Relaxed structures from a DFT study of interstitial H in amorphous Sn-Zn oxide (Sn:Zn = 1:2)

They can include metastable forms and reference structures, such as a clean host or a free molecule. Learned potentials proposed many of the starting structures, and made any amorphous part.

A periodic cell (HO88Sn22Zn44, charge -1), relaxed in HSE06:
155
Lattice="12.6214 0 0 0 12.6214 0 0 0 12.6214" pbc="T T T"
Sn 7.525 2.349 0.179
Zn 8.19 5.664 0.166
Zn 11.955 2.112 0.319
O 3.762 3.409 0.414
O 1.217 5.414 0.547
Zn 1.818 3.578 0.636
O 11.706 6.926 0.578
Zn 10.909 8.74 0.628
Sn 4.866 8.805 0.635
Zn 10.086 0.111 0.819
Zn 5.226 0.453 0.867
O 3.269 9.876 0.918
O 11.113 3.707 0.993
O 9.229 11.05 0.99
O 8.205 4.042 1.075
O 4.496 6.91 1.219
O 7.511 7.133 1.155
Zn 1.51 9.039 1.267
Zn 0.342 11.671 1.396
O 8.954 1.598 1.453
Zn 12.081 5.307 1.591
Zn 2.655 6.31 1.564
O 11.762 0.595 1.696
O 6.058 2.202 1.754
O 12.48 9.834 1.927
Sn 4.622 3.562 2.206
O 0.996 2.789 2.273
Sn 9.654 3.353 2.328
O 10.169 8.426 2.438
O 5.738 8.945 2.437
O 4.717 12.242 2.463
O 1.857 7.692 2.64
O 3.093 4.811 2.673
Zn 8.839 7.105 2.696
O 5.937 4.923 2.785
Sn 5.726 6.938 2.845
Zn 9.079 11.029 2.84
O 1.408 12.512 2.848
O 9.918 5.361 3.132
Zn 3.271 0.508 3.293
Zn 7.088 1.439 3.275
Zn 5.096 10.583 3.303
Sn 12.587 1.306 3.404
O 0.153 5.224 3.498
O 7.711 12.179 3.461
O 3.713 2.448 3.621
Sn 11.602 9.168 3.637
O 10.901 2.438 3.719
O 8.261 3.045 3.842
Sn 1.767 3.866 3.799
O 7.37 6.849 4.005
O 10.466 10.701 4.066
O 3.3 10.089 4.16
O 4.316 7.082 4.291
Zn 1.494 11.187 4.331
Zn 7.13 4.566 4.386
Sn 2.565 8.292 4.372
Sn 11.236 5.747 4.568
O 0.723 9.404 4.603
O 1.047 2.299 4.802
O 11.067 7.679 5.019
O 12.471 0.06 5.12
Zn 9.548 2.161 5.095
O 5.795 10.784 5.126
O 6.26 1.229 5.151
O 2.817 12.525 5.186
Sn 7.212 12.118 5.376
Zn 4.632 2.284 5.464
O 5.476 4.141 5.508
O 2.261 4.757 5.464
Zn 3.956 5.635 5.566
Zn 10.803 11.728 5.662
O 9.175 0.307 5.751
Zn 4.005 11.087 5.83
Zn 7.434 7.352 5.875
Sn 1.451 0.926 6.312
O 10.988 5.006 6.301
O 7.769 5.347 6.266
O 2.683 7.861 6.271
O 8.757 8.736 6.377
O 3.112 2.169 6.774
O 9.501 2.806 6.923
O 11.245 10.274 6.889
Zn 1.703 3.712 7.004
Sn 10.604 8.395 7.121
O 7.533 11.449 7.243
O 6.306 8.172 7.273
O 0.479 2.259 7.444
Sn 6.161 4.52 7.385
Zn 4.371 8.404 7.355
Sn 9.368 4.745 7.508
O 4.488 5.622 7.515
O 3.842 10.277 7.524
O 1.417 11.947 7.501
Zn 8.882 0.964 7.559
O 12.328 7.594 7.647
Zn 1.499 8.356 7.757
Sn 7.655 9.526 7.93
Zn 11.348 2.494 8.006
O 5.762 2.778 8.16
O 9.704 6.648 8.178
Zn 12.495 10.913 8.183
O 1.445 5.087 8.298
Zn 4.08 1.904 8.442
Zn 12.245 5.844 8.603
O 10.516 0.889 8.724
O 7.739 4.459 8.723
O 3.222 7.735 8.834
Zn 6.315 12.23 8.821
O 4.419 0.053 8.87
O 10.845 4.192 8.933
O 9.472 9.069 8.928
Sn 2.837 11.339 8.886
Sn 3.096 5.772 9.109
O 1.356 9.817 9.135
O 7.745 0.966 9.155
O 6.651 10.381 9.384
Zn 7.058 2.772 9.672
O 11.692 11.078 9.927
O 1.727 0.182 9.986
O 3.429 2.836 10.076
Sn 9.528 7.225 10.149
O 4.714 5.34 10.177
O 11.638 6.765 10.276
Sn 9.475 0.693 10.364
O 7.49 7.555 10.448
Zn 5.853 6.752 10.467
Zn 9.879 3.988 10.585
Zn 2.823 8.44 10.63
Zn 5.4 9.843 10.597
Zn 10.105 10.182 10.585
O 3.555 10.45 10.585
O 2.021 6.275 10.711
O 8.84 11.575 10.898
Zn 12.573 12.54 10.868
Zn 0.335 9.932 11.02
Sn 2.562 1.495 11.165
O 8.929 2.443 11.169
Zn 4.621 3.816 11.345
O 9.261 5.596 11.262
O 6.445 3.308 11.44
O 4.707 8.129 11.352
O 11.031 0.781 11.713
Sn 0.398 6.678 11.741
O 9.577 8.57 11.678
O 1.002 2.355 11.968
O 1.321 8.472 11.966
H 11.563 9.761 12.066
O 0.968 11.459 12.239
Zn 7.744 8.46 12.27
Zn 2.905 11.281 12.264
O 3.619 0.446 12.399
O 6.819 0.506 12.396
O 6.395 9.9 12.42
Zn 7.691 11.42 12.493

A periodic cell (HO88Sn22Zn44, charge -1), relaxed in r2SCAN:
155
Lattice="12.6214 0 0 0 12.6214 0 0 0 12.6214" pbc="T T T"
Sn 7.542 2.4 0.141
Zn 12.051 2.07 0.313
Zn 7.977 5.719 0.294
O 3.812 3.501 0.435
O 11.765 6.876 0.478
Zn 1.879 3.512 0.624
Sn 4.912 8.821 0.644
Zn 10.898 8.619 0.653
Zn 10.078 0.102 0.775
Zn 5.225 0.466 0.842
O 1.321 5.353 0.782
O 3.199 9.765 0.81
O 11.081 3.693 0.873
O 9.19 11.052 0.953
O 8.169 4.061 1.141
Zn 1.449 8.957 1.137
O 4.558 6.923 1.262
O 7.46 7.255 1.261
O 8.941 1.581 1.438
Zn 0.327 11.619 1.372
Zn 12.018 5.32 1.63
O 11.766 0.564 1.653
O 6.047 2.211 1.724
Zn 2.762 6.328 1.673
O 12.35 9.727 1.694
O 0.94 2.807 2.243
Sn 4.654 3.596 2.246
Sn 9.642 3.348 2.325
O 10.158 8.363 2.446
O 4.662 12.204 2.388
O 5.714 9.027 2.474
O 1.833 7.73 2.61
O 3.175 4.864 2.833
O 5.989 4.975 2.811
Zn 8.813 7.096 2.779
Zn 9.046 11.083 2.812
O 1.394 12.483 2.799
Sn 5.782 7.02 2.921
O 9.974 5.384 3.026
Zn 3.257 0.503 3.239
Zn 7.113 1.446 3.192
Zn 5.145 10.647 3.349
Sn 12.58 1.295 3.379
O 7.611 12.157 3.381
O 0.123 5.279 3.481
O 3.657 2.418 3.565
Sn 11.6 9.192 3.562
O 10.886 2.411 3.682
O 8.258 3.01 3.828
Sn 1.704 3.915 3.777
O 10.557 10.819 3.901
O 7.403 6.975 4.097
O 3.313 10.157 4.176
O 4.293 7.141 4.316
Sn 2.561 8.353 4.343
Zn 7.043 4.439 4.392
Zn 1.497 11.247 4.356
O 0.722 9.479 4.49
Sn 11.195 5.809 4.575
O 1.026 2.326 4.789
O 6.195 1.286 5.035
O 11.111 7.763 5.024
O 12.482 0.075 5.106
Zn 9.555 2.224 5.122
O 5.799 10.812 5.195
O 2.813 12.591 5.181
Sn 7.187 12.206 5.332
Zn 4.54 2.248 5.405
O 5.304 4.101 5.468
O 2.153 4.838 5.461
Zn 3.912 5.604 5.47
Zn 10.768 11.789 5.571
O 9.164 0.313 5.666
Zn 3.988 11.144 5.839
O 10.884 4.656 6.049
Zn 7.623 7.361 6.012
O 7.646 5.161 6.118
O 8.548 9.251 6.091
Sn 1.407 0.974 6.327
O 2.597 7.951 6.269
O 3.073 2.209 6.789
O 11.274 10.362 6.77
O 9.301 2.748 6.949
Zn 1.682 3.74 6.947
Sn 10.312 8.621 6.968
O 9.345 6.85 7.143
Sn 6.106 4.551 7.333
O 6.272 8.216 7.303
Zn 4.33 8.405 7.344
O 7.378 11.835 7.308
Sn 9.328 4.802 7.394
O 4.434 5.683 7.441
O 0.393 2.333 7.461
O 3.905 10.336 7.541
O 1.385 11.982 7.497
Zn 8.757 0.874 7.565
Zn 11.158 2.437 7.85
O 12.11 7.857 7.828
Zn 1.465 8.357 7.76
Sn 7.449 9.801 7.761
O 5.803 2.832 8.206
Zn 12.44 10.936 8.16
Zn 4.102 2.018 8.423
O 1.537 5.03 8.362
O 10.481 0.782 8.663
O 7.694 4.73 8.681
H 11.818 7.45 8.66
O 9.235 9.333 8.667
O 10.707 4.165 8.777
O 3.14 7.738 8.837
Sn 2.828 11.353 8.886
O 1.331 9.852 9.022
Zn 6.26 12.478 9.026
O 4.314 0.194 9.067
Zn 12.478 4.701 9.11
Sn 3.214 5.761 9.123
O 7.729 1.18 9.274
O 6.555 10.566 9.368
Zn 7.212 3.07 9.688
O 1.648 0.119 10.013
O 11.671 10.872 9.997
O 3.422 2.94 10.075
O 4.916 5.342 10.08
Sn 9.544 7.158 10.281
Zn 9.865 10.237 10.305
Sn 9.485 0.879 10.369
Zn 6.011 6.749 10.514
Zn 5.415 9.835 10.585
O 3.513 10.393 10.575
O 7.574 7.659 10.688
Zn 2.895 8.353 10.702
Zn 0.438 9.829 10.835
O 2.34 6.174 10.887
O 8.84 11.726 10.879
Zn 12.528 12.432 10.888
O 12.166 4.905 10.967
Sn 2.623 1.461 11.062
O 9.066 2.627 11.268
O 4.773 8.118 11.348
Zn 4.644 3.893 11.356
O 6.489 3.463 11.458
Zn 10.402 4.155 11.536
O 9.23 5.637 11.56
O 11.077 0.787 11.693
O 9.751 8.786 11.731
Sn 0.596 6.348 11.823
O 1.17 8.348 11.808
O 1.091 2.286 11.984
O 0.902 11.262 12.213
O 6.772 0.575 12.319
Zn 2.878 11.259 12.255
O 3.593 0.416 12.391
Zn 7.897 8.623 12.43
O 6.406 9.967 12.426
Zn 7.675 11.508 12.441

A periodic cell (HO88Sn22Zn44, charge -1), relaxed in HSE06:
155
Lattice="12.6214 0 0 0 12.6214 0 0 0 12.6214" pbc="T T T"
Sn 7.547 2.401 0.151
Zn 12.052 2.061 0.325
Zn 7.968 5.704 0.296
O 3.826 3.49 0.452
O 11.791 6.873 0.491
Zn 1.896 3.51 0.646
Sn 4.909 8.819 0.643
Zn 10.895 8.596 0.662
Zn 10.074 0.118 0.781
Zn 5.214 0.489 0.841
O 1.339 5.356 0.765
O 3.204 9.757 0.796
O 11.081 3.69 0.883
O 9.183 11.073 0.966
O 8.175 4.053 1.148
Zn 1.445 8.954 1.135
O 4.565 6.93 1.26
O 7.455 7.245 1.262
O 8.945 1.597 1.443
Zn 0.314 11.617 1.379
Zn 12.04 5.308 1.63
O 11.766 0.567 1.667
O 6.054 2.223 1.732
Zn 2.772 6.321 1.693
O 12.35 9.724 1.707
O 0.935 2.815 2.257
Sn 9.645 3.348 2.329
Sn 4.654 3.589 2.256
O 4.663 12.21 2.385
O 10.165 8.354 2.459
O 5.705 9.02 2.465
O 1.85 7.734 2.61
O 3.157 4.833 2.825
O 5.965 4.979 2.816
Zn 8.805 7.095 2.775
Zn 9.039 11.073 2.821
O 1.385 12.491 2.801
Sn 5.776 7.021 2.914
O 9.975 5.382 3.025
Zn 3.254 0.498 3.243
Zn 7.115 1.452 3.202
Zn 5.147 10.649 3.342
Sn 12.582 1.3 3.382
O 7.629 12.169 3.408
O 0.122 5.281 3.493
O 3.679 2.41 3.564
Sn 11.6 9.189 3.563
O 10.89 2.41 3.673
O 8.267 3.022 3.825
Sn 1.69 3.919 3.785
O 10.553 10.799 3.906
O 7.386 6.976 4.088
O 3.313 10.15 4.173
O 4.281 7.134 4.293
Sn 2.564 8.358 4.334
Zn 1.493 11.246 4.348
Zn 7.046 4.452 4.39
O 0.723 9.472 4.47
Sn 11.188 5.817 4.56
O 1.041 2.318 4.778
O 11.129 7.756 5.014
O 12.475 0.089 5.101
O 6.21 1.292 5.053
Zn 9.555 2.227 5.119
O 5.8 10.842 5.185
O 2.795 12.582 5.181
Sn 7.189 12.219 5.341
Zn 4.544 2.257 5.405
O 5.313 4.105 5.476
O 2.162 4.822 5.46
Zn 3.914 5.608 5.479
Zn 10.766 11.78 5.565
O 9.163 0.317 5.682
Zn 3.99 11.148 5.83
O 10.856 4.669 6.017
Zn 7.625 7.369 6.006
O 7.642 5.17 6.123
O 8.558 9.245 6.097
O 2.591 7.942 6.245
Sn 1.405 0.97 6.319
O 3.074 2.186 6.791
O 11.27 10.349 6.77
O 9.31 2.763 6.945
Zn 1.699 3.72 6.95
Sn 10.308 8.618 6.974
O 9.354 6.85 7.127
Sn 6.115 4.544 7.327
O 6.277 8.241 7.287
Zn 4.331 8.421 7.337
O 7.385 11.814 7.298
O 0.39 2.322 7.433
Sn 9.33 4.81 7.38
O 4.458 5.678 7.453
O 3.869 10.334 7.525
O 1.381 12.002 7.509
Zn 8.77 0.895 7.572
Zn 1.467 8.357 7.744
O 12.099 7.856 7.833
Sn 7.461 9.798 7.757
Zn 11.161 2.456 7.856
O 5.791 2.847 8.212
Zn 12.439 10.935 8.156
Zn 4.102 2.002 8.432
O 1.57 4.998 8.375
O 10.477 0.815 8.69
O 10.725 4.201 8.74
O 7.7 4.716 8.659
H 11.798 7.474 8.669
O 9.235 9.339 8.658
O 3.147 7.735 8.818
Sn 2.823 11.356 8.874
O 4.318 0.166 9.027
O 1.334 9.854 9.008
Zn 6.267 12.459 9.005
Zn 12.488 4.736 9.112
Sn 3.221 5.772 9.114
O 7.731 1.174 9.274
O 6.551 10.547 9.351
Zn 7.208 3.067 9.686
O 1.652 0.111 10.023
O 11.671 10.868 9.993
O 3.429 2.893 10.099
O 4.883 5.342 10.103
Sn 9.538 7.15 10.289
Zn 9.864 10.233 10.309
Sn 9.476 0.883 10.38
Zn 5.983 6.755 10.525
Zn 5.408 9.851 10.591
O 3.503 10.394 10.555
O 7.571 7.626 10.696
Zn 2.891 8.346 10.691
O 2.31 6.209 10.847
Zn 0.456 9.84 10.824
O 8.848 11.734 10.884
Zn 12.513 12.424 10.888
O 12.16 4.945 10.962
Sn 2.6 1.448 11.079
O 9.066 2.617 11.282
Zn 4.649 3.864 11.356
O 4.765 8.128 11.353
O 6.501 3.458 11.467
Zn 10.404 4.168 11.564
O 9.241 5.649 11.579
O 11.071 0.792 11.695
O 9.747 8.779 11.735
Sn 0.603 6.356 11.828
O 1.158 8.349 11.807
O 1.095 2.288 12.003
Zn 2.87 11.25 12.239
O 0.895 11.266 12.218
O 6.784 0.585 12.344
O 3.594 0.406 12.372
Zn 7.888 8.605 12.422
O 6.4 9.958 12.428
Zn 7.675 11.508 12.443

A periodic cell (HO88Sn22Zn44, charge -1), relaxed in r2SCAN:
155
Lattice="12.6214 0 0 0 12.6214 0 0 0 12.6214" pbc="T T T"
Sn 7.465 2.361 0.181
Zn 8.25 5.711 0.201
Zn 11.887 2.169 0.444
O 3.761 3.511 0.441
O 1.173 5.392 0.506
O 11.593 6.907 0.619
Sn 4.824 8.87 0.636
O 3.299 0.592 0.74
Zn 2.271 2.261 0.654
Zn 10.802 8.678 0.743
Zn 5.18 0.454 0.803
Zn 10.021 0.098 0.91
O 3.232 9.984 0.874
O 9.264 10.973 0.931
O 11.018 3.737 1.023
O 8.145 4.07 1.055
O 4.515 6.933 1.163
O 7.605 7.205 1.159
Zn 1.543 9.026 1.216
O 8.909 1.599 1.427
Zn 2.67 6.168 1.421
Zn 0.294 11.612 1.412
Zn 12.142 5.224 1.563
O 11.732 0.53 1.737
O 12.364 9.702 1.734
O 6.057 2.179 1.758
O 1.043 2.633 2.221
Sn 4.672 3.596 2.204
Sn 9.567 3.352 2.36
O 5.767 8.958 2.413
O 1.973 7.671 2.536
O 9.977 8.631 2.549
O 5.064 12.3 2.636
O 3.2 4.885 2.754
O 6.017 4.945 2.764
Sn 5.76 6.948 2.808
Zn 8.858 7.095 2.76
Zn 9.133 10.731 2.806
O 1.392 12.414 2.856
Zn 3.286 0.445 2.951
O 9.917 5.417 3.143
Zn 6.618 0.918 3.169
Sn 12.57 1.259 3.439
Zn 5.291 10.551 3.386
O 0.172 5.158 3.454
O 7.796 11.927 3.475
O 3.72 2.384 3.555
Sn 11.649 9.18 3.625
O 10.898 2.421 3.72
Sn 1.814 3.821 3.692
O 8.28 3.103 3.896
O 7.375 6.897 4.025
O 10.648 10.817 4.007
O 3.426 10.07 4.124
O 4.404 7.074 4.312
Sn 2.662 8.253 4.303
Zn 1.644 11.152 4.327
Zn 7.132 4.549 4.396
O 0.816 9.402 4.486
Sn 11.281 5.719 4.559
O 1.029 2.337 4.805
O 11.125 7.688 4.994
O 6.264 1.078 5.146
Zn 9.498 2.152 5.071
O 12.541 0.063 5.198
O 5.935 10.644 5.239
O 2.884 12.492 5.188
Zn 4.638 2.177 5.43
O 2.255 4.774 5.368
Sn 7.352 12.023 5.413
O 5.479 4.053 5.486
Zn 3.984 5.557 5.495
Zn 10.87 11.743 5.682
O 9.249 0.298 5.755
Zn 4.12 11.082 5.796
Zn 7.421 7.376 5.884
O 2.709 7.869 6.229
Sn 1.529 0.954 6.27
O 11.029 5.053 6.337
O 7.75 5.359 6.256
O 8.748 8.793 6.369
O 3.12 2.219 6.747
O 9.524 2.805 6.915
Zn 1.642 3.78 6.872
O 11.301 10.311 6.933
Sn 10.601 8.421 7.105
O 7.662 11.481 7.324
Sn 6.145 4.49 7.378
O 6.33 8.097 7.354
Zn 4.379 8.266 7.359
O 0.51 2.279 7.485
Sn 9.347 4.77 7.494
O 4.467 5.588 7.474
O 3.973 10.202 7.477
Zn 8.924 0.941 7.567
O 12.329 7.647 7.678
O 1.467 12.102 7.689
Zn 1.549 8.232 7.755
Zn 11.313 2.518 7.949
Sn 7.619 9.537 7.974
O 1.388 5.169 8.168
O 9.685 6.699 8.167
Zn 12.556 10.883 8.245
O 5.671 2.802 8.252
Zn 3.932 2.037 8.546
Zn 12.212 5.856 8.563
O 4.424 0.163 8.686
O 7.727 4.46 8.725
O 10.551 0.888 8.753
O 3.195 7.609 8.818
Sn 3.03 11.298 8.806
Zn 6.326 12.319 8.782
H 1.168 0.581 8.938
O 10.807 4.228 8.91
O 9.478 9.121 8.941
O 7.748 1.025 9.13
Sn 3.116 5.563 9.112
O 1.51 9.846 9.065
O 6.514 10.442 9.344
Zn 7.03 2.803 9.699
O 3.075 3.399 9.806
O 1.372 0.837 9.86
O 11.835 11.028 10.082
Sn 1.015 2.933 10.161
O 4.789 5.442 10.248
Sn 9.573 7.296 10.162
O 11.631 6.787 10.257
Sn 9.45 0.75 10.387
Zn 5.912 6.866 10.486
O 7.551 7.707 10.528
Zn 10.114 10.302 10.467
Zn 9.87 4.03 10.577
O 1.975 6.219 10.681
Zn 2.804 8.075 10.683
Zn 5.328 10.012 10.668
O 3.59 10.893 10.694
O 8.772 11.591 10.811
Zn 0.648 10 10.895
Zn 0.004 0.1 11.11
O 8.859 2.52 11.151
Zn 4.469 3.828 11.313
O 9.253 5.651 11.252
O 4.645 8.259 11.306
O 6.273 3.187 11.431
O 9.773 8.73 11.692
O 10.915 0.768 11.799
Sn 0.329 6.619 11.775
O 1.23 8.466 11.915
O 0.853 2.046 12.033
O 0.95 11.427 12.245
Zn 7.853 8.576 12.334
O 6.765 0.47 12.381
O 6.4 9.933 12.427
Zn 2.887 11.62 12.381
Zn 7.717 11.435 12.479

A periodic cell (HO88Sn22Zn44, charge -1), relaxed in HSE06:
155
Lattice="12.6214 0 0 0 12.6214 0 0 0 12.6214" pbc="T T T"
Sn 7.47 2.367 0.192
Zn 8.264 5.699 0.198
Zn 11.891 2.167 0.448
O 3.782 3.501 0.453
O 1.177 5.414 0.496
O 11.607 6.905 0.606
Sn 4.831 8.863 0.637
O 3.3 0.588 0.725
Zn 2.277 2.265 0.654
Zn 10.805 8.66 0.746
Zn 5.18 0.481 0.802
Zn 10.025 0.114 0.912
O 3.243 9.967 0.855
O 9.253 10.998 0.946
O 11.024 3.734 1.045
O 8.153 4.065 1.062
O 7.619 7.2 1.145
O 4.524 6.938 1.169
Zn 1.547 9.016 1.213
O 8.918 1.617 1.424
Zn 2.672 6.163 1.442
Zn 0.29 11.611 1.411
Zn 12.152 5.226 1.558
O 11.741 0.531 1.742
O 12.371 9.698 1.743
O 6.066 2.188 1.77
O 1.05 2.629 2.233
Sn 4.671 3.589 2.213
Sn 9.576 3.352 2.364
O 5.76 8.945 2.41
O 1.987 7.676 2.544
O 9.992 8.624 2.552
O 5.059 12.291 2.622
O 3.187 4.856 2.752
O 5.993 4.948 2.772
Sn 5.741 6.945 2.818
Zn 8.845 7.102 2.755
Zn 9.133 10.736 2.814
Zn 3.281 0.446 2.928
O 1.389 12.414 2.857
O 9.924 5.43 3.135
Zn 6.591 0.895 3.176
Sn 12.577 1.257 3.438
Zn 5.291 10.544 3.385
O 3.737 2.373 3.548
O 0.164 5.155 3.466
O 7.799 11.927 3.498
Sn 11.65 9.182 3.621
O 10.903 2.399 3.709
Sn 1.799 3.819 3.695
O 8.313 3.133 3.904
O 7.355 6.904 4.019
O 10.648 10.801 4.014
O 3.424 10.063 4.123
O 4.385 7.067 4.304
Sn 2.66 8.261 4.301
Zn 1.641 11.152 4.327
Zn 7.129 4.548 4.394
Sn 11.272 5.739 4.544
O 0.816 9.397 4.467
O 1.046 2.32 4.792
O 11.148 7.695 4.982
Zn 9.511 2.15 5.071
O 12.536 0.072 5.194
O 6.263 1.072 5.154
O 5.932 10.667 5.229
O 2.862 12.477 5.208
Zn 4.632 2.181 5.428
O 2.261 4.751 5.363
Sn 7.349 12.03 5.421
O 5.486 4.051 5.498
Zn 3.977 5.555 5.508
Zn 10.867 11.737 5.681
O 9.238 0.298 5.775
Zn 4.121 11.08 5.792
Zn 7.426 7.372 5.886
O 2.705 7.871 6.215
Sn 1.522 0.951 6.269
O 10.986 5.074 6.303
O 7.74 5.363 6.269
O 8.761 8.776 6.383
O 3.113 2.201 6.748
O 9.528 2.822 6.91
Zn 1.644 3.769 6.876
O 11.299 10.303 6.944
Sn 10.601 8.422 7.119
O 6.334 8.117 7.346
O 7.646 11.454 7.31
Sn 6.149 4.481 7.376
Zn 4.375 8.275 7.364
O 0.497 2.272 7.451
Sn 9.344 4.78 7.487
O 4.481 5.572 7.487
O 3.965 10.205 7.475
Zn 8.929 0.979 7.575
O 12.318 7.647 7.68
Zn 1.548 8.219 7.748
O 1.473 12.125 7.713
Zn 11.316 2.529 7.954
Sn 7.623 9.531 7.97
O 1.406 5.177 8.155
O 9.686 6.699 8.179
Zn 12.561 10.887 8.249
O 5.668 2.81 8.258
Zn 3.932 2.031 8.542
Zn 12.222 5.856 8.578
O 4.422 0.152 8.689
O 7.729 4.446 8.705
O 10.54 0.913 8.773
O 3.196 7.591 8.812
Sn 3.031 11.297 8.795
Zn 6.33 12.3 8.782
H 1.164 0.607 8.945
O 10.799 4.24 8.894
O 9.466 9.114 8.938
O 7.748 1.017 9.133
Sn 3.117 5.553 9.113
O 1.518 9.852 9.053
O 6.529 10.422 9.345
Zn 7.025 2.797 9.702
O 3.071 3.403 9.808
O 1.336 0.87 9.867
O 11.833 11.013 10.082
Sn 1.015 2.955 10.177
Sn 9.578 7.291 10.164
O 4.77 5.452 10.26
O 11.633 6.788 10.267
Sn 9.442 0.76 10.393
Zn 5.903 6.873 10.488
O 7.562 7.681 10.527
Zn 10.102 10.301 10.461
Zn 9.86 4.032 10.56
O 1.957 6.213 10.662
Zn 2.815 8.047 10.683
Zn 5.328 10.019 10.672
O 3.592 10.905 10.674
O 8.784 11.608 10.824
Zn 0.666 10.004 10.885
Zn 12.605 0.089 11.094
O 8.856 2.519 11.152
O 9.265 5.654 11.246
Zn 4.478 3.831 11.319
O 4.648 8.262 11.314
O 6.282 3.181 11.442
O 9.779 8.724 11.683
O 10.911 0.778 11.793
Sn 0.334 6.626 11.77
O 1.234 8.46 11.906
O 0.857 2.095 12.036
O 0.944 11.432 12.24
Zn 7.853 8.561 12.322
O 6.776 0.485 12.397
O 6.399 9.922 12.431
Zn 2.88 11.612 12.37
Zn 7.712 11.438 12.482

A periodic cell (O88Sn22Zn44), relaxed in r2SCAN:
154
Lattice="12.6214 0 0 0 12.6214 0 0 0 12.6214" pbc="T T T"
Zn 11.854 2.191 0.24
Sn 7.458 2.343 0.199
Zn 8.231 5.722 0.241
O 3.745 3.556 0.429
Zn 2.148 2.433 0.548
O 1.194 5.386 0.569
Zn 5.043 0.533 0.74
O 3.144 0.709 0.674
O 11.617 6.909 0.661
Sn 4.81 8.932 0.66
Zn 10.811 8.666 0.792
Zn 10.067 0.107 0.94
O 3.221 10.046 0.913
O 11.06 3.72 1.016
O 9.273 11.014 0.961
O 8.157 4.055 1.051
O 4.497 6.99 1.183
O 7.587 7.209 1.209
Zn 1.543 9.071 1.252
O 8.924 1.593 1.425
Zn 2.668 6.222 1.467
Zn 0.249 11.624 1.46
Zn 12.144 5.227 1.605
O 11.785 0.638 1.674
O 6.016 2.196 1.753
O 12.353 9.706 1.786
Sn 4.652 3.63 2.201
O 1.089 2.644 2.264
Sn 9.591 3.355 2.349
O 5.764 9.002 2.441
O 1.954 7.707 2.579
O 9.959 8.657 2.598
O 4.964 12.314 2.562
O 6.008 4.975 2.727
O 3.195 4.913 2.778
Sn 5.768 6.985 2.801
Zn 8.87 7.099 2.792
Zn 9.117 10.727 2.832
Zn 3.22 0.506 2.926
O 1.335 12.436 2.914
Zn 6.531 0.855 3.119
O 9.967 5.437 3.132
Zn 5.243 10.596 3.412
Sn 12.556 1.317 3.457
O 0.185 5.151 3.497
O 7.728 11.886 3.473
O 3.698 2.427 3.576
O 10.894 2.447 3.735
Sn 1.831 3.852 3.747
Sn 11.645 9.201 3.672
O 8.322 3.177 3.909
O 7.373 6.857 4.048
O 10.665 10.868 4.003
O 3.418 10.084 4.177
O 4.415 7.107 4.32
Sn 2.661 8.264 4.343
Zn 1.685 11.14 4.322
Zn 7.151 4.613 4.36
O 0.809 9.425 4.542
Sn 11.29 5.722 4.592
O 0.977 2.431 4.943
O 11.133 7.689 5.031
O 6.251 1.106 5.096
Zn 9.483 2.189 5.09
O 2.896 12.534 5.159
O 12.469 0.199 5.27
O 5.871 10.707 5.273
Zn 4.678 2.245 5.38
O 2.29 4.836 5.41
Sn 7.321 12.049 5.418
O 5.512 4.122 5.48
Zn 4.034 5.611 5.512
O 9.22 0.326 5.739
Zn 10.854 11.76 5.696
Zn 7.424 7.38 5.895
Zn 4.072 11.106 5.893
Sn 1.552 0.929 6.276
O 7.815 5.376 6.296
O 2.732 7.918 6.276
O 11.082 5.045 6.378
O 8.771 8.755 6.401
O 3.115 2.235 6.749
Zn 1.781 3.81 6.912
O 11.279 10.319 6.942
O 9.604 2.8 6.961
Sn 10.633 8.414 7.142
O 6.313 8.127 7.346
O 7.674 11.473 7.32
Sn 6.209 4.544 7.376
Zn 4.374 8.411 7.414
Sn 9.409 4.768 7.545
O 4.458 5.53 7.511
Zn 8.947 0.911 7.566
O 3.886 10.307 7.602
O 1.442 12.068 7.596
O 12.381 7.658 7.701
Zn 1.571 8.37 7.779
O 0.645 2.293 7.96
Zn 11.314 2.501 8.042
Sn 7.641 9.528 7.976
O 5.86 2.774 8.126
O 9.769 6.675 8.227
Zn 12.543 10.931 8.238
Zn 4.175 1.998 8.402
O 1.38 4.984 8.366
Zn 12.252 5.891 8.609
O 4.486 0.164 8.753
O 10.596 0.827 8.752
O 7.783 4.49 8.769
O 3.201 7.644 8.845
Zn 6.367 12.277 8.819
Sn 2.918 11.457 8.946
O 10.876 4.193 9.005
O 9.474 9.093 8.975
O 7.795 1.01 9.137
Sn 3.125 5.625 9.139
O 1.473 9.896 9.113
O 6.593 10.418 9.392
Zn 7.098 2.805 9.687
O 3.216 3.243 9.735
Sn 1.484 2.281 9.846
O 1.705 0.336 10.118
O 11.774 10.919 10.076
Sn 9.594 7.281 10.217
O 4.793 5.412 10.252
O 11.67 6.793 10.308
Sn 9.475 0.738 10.386
Zn 10.034 10.274 10.515
Zn 9.866 4.035 10.64
Zn 5.897 6.86 10.551
O 7.563 7.652 10.584
O 2.023 6.23 10.733
Zn 2.823 8.117 10.724
Zn 5.334 10.019 10.661
O 3.607 10.861 10.75
Zn 0.592 9.899 10.909
O 8.774 11.623 10.897
Zn 12.585 12.487 11.016
O 8.898 2.489 11.184
Zn 4.526 3.837 11.346
O 9.298 5.652 11.331
O 4.665 8.262 11.335
O 6.312 3.173 11.407
O 11.021 0.764 11.732
O 0.788 2.591 11.672
O 9.762 8.715 11.748
Sn 0.364 6.599 11.829
O 1.254 8.445 11.969
O 0.879 11.332 12.305
O 6.7 0.475 12.421
Zn 7.833 8.573 12.364
O 6.409 9.943 12.445
Zn 2.814 11.659 12.357
Zn 7.688 11.465 12.557
